Relaxed structures: Zr4CoAg

Films of Zr4CoAg with (110) faces were cut to different thicknesses. Each has the bulk's composition, and bare surfaces. The in-plane lattice was held at the bulk's, and all atoms relaxed.

Zr4CoAg (P4/mmm), spin-polarized, relaxed in PBEsol:
{"group": "P4/mmm", "cell": {"a": 3.195, "c": 11.22}, "sites": [["Ag", "1d", 0.5, 0.5, 0.5], ["Co", "1a", 0, 0, 0], ["Zr", "2g", 0, 0, 0.3253], ["Zr", "2h", 0.5, 0.5, 0.1383]]}

The (110) surface of Zr4CoAg (P4/mmm), 4.5 Å film, spin-polarized, relaxed in PBEsol:
12
Lattice="11.2205 0 0 0 4.5182 0 0 0 15.2584" pbc="T T F"
Zr 1.514 0 6.513
Zr 9.707 0 6.513
Zr 3.611 2.259 6.622
Zr 7.61 2.259 6.622
Ag 5.61 0 6.678
Co 0 2.259 6.848
Co 0 0 8.41
Zr 3.611 0 8.636
Zr 7.61 0 8.636
Ag 5.61 2.259 8.581
Zr 1.514 2.259 8.745
Zr 9.707 2.259 8.745

The (110) surface of Zr4CoAg (P4/mmm), 6.8 Å film, spin-polarized, relaxed in PBEsol:
18
Lattice="11.2205 0 0 0 4.5182 0 0 0 17.5167" pbc="T T F"
Zr 1.476 0 6.533
Zr 9.745 0 6.533
Ag 5.61 0 6.648
Zr 3.704 2.259 6.585
Zr 7.517 2.259 6.585
Co 0 2.259 6.744
Co 0 0 8.758
Zr 3.617 0 8.758
Zr 7.604 0 8.758
Zr 1.571 2.259 8.758
Ag 5.61 2.259 8.758
Zr 9.649 2.259 8.758
Co 0 2.259 10.773
Ag 5.61 0 10.868
Zr 3.704 2.259 10.932
Zr 7.517 2.259 10.932
Zr 1.476 0 10.984
Zr 9.745 0 10.984

The (110) surface of Zr4CoAg (P4/mmm), 9.0 Å film, spin-polarized, relaxed in PBEsol:
24
Lattice="11.2205 0 0 0 4.5182 0 0 0 19.7751" pbc="T T F"
Zr 1.5 0 6.484
Zr 9.72 0 6.484
Ag 5.61 0 6.647
Zr 3.735 2.259 6.613
Zr 7.486 2.259 6.613
Co 0 2.259 6.699
Co 0 0 8.448
Zr 3.593 0 8.724
Zr 7.628 0 8.724
Zr 1.528 2.259 8.726
Zr 9.692 2.259 8.726
Ag 5.61 2.259 8.825
Ag 5.61 0 10.95
Zr 1.528 0 11.049
Zr 9.692 0 11.049
Zr 3.593 2.259 11.051
Zr 7.628 2.259 11.051
Co 0 2.259 11.327
Co 0 0 13.076
Ag 5.61 2.259 13.128
Zr 3.735 0 13.162
Zr 7.486 0 13.162
Zr 1.5 2.259 13.291
Zr 9.72 2.259 13.291
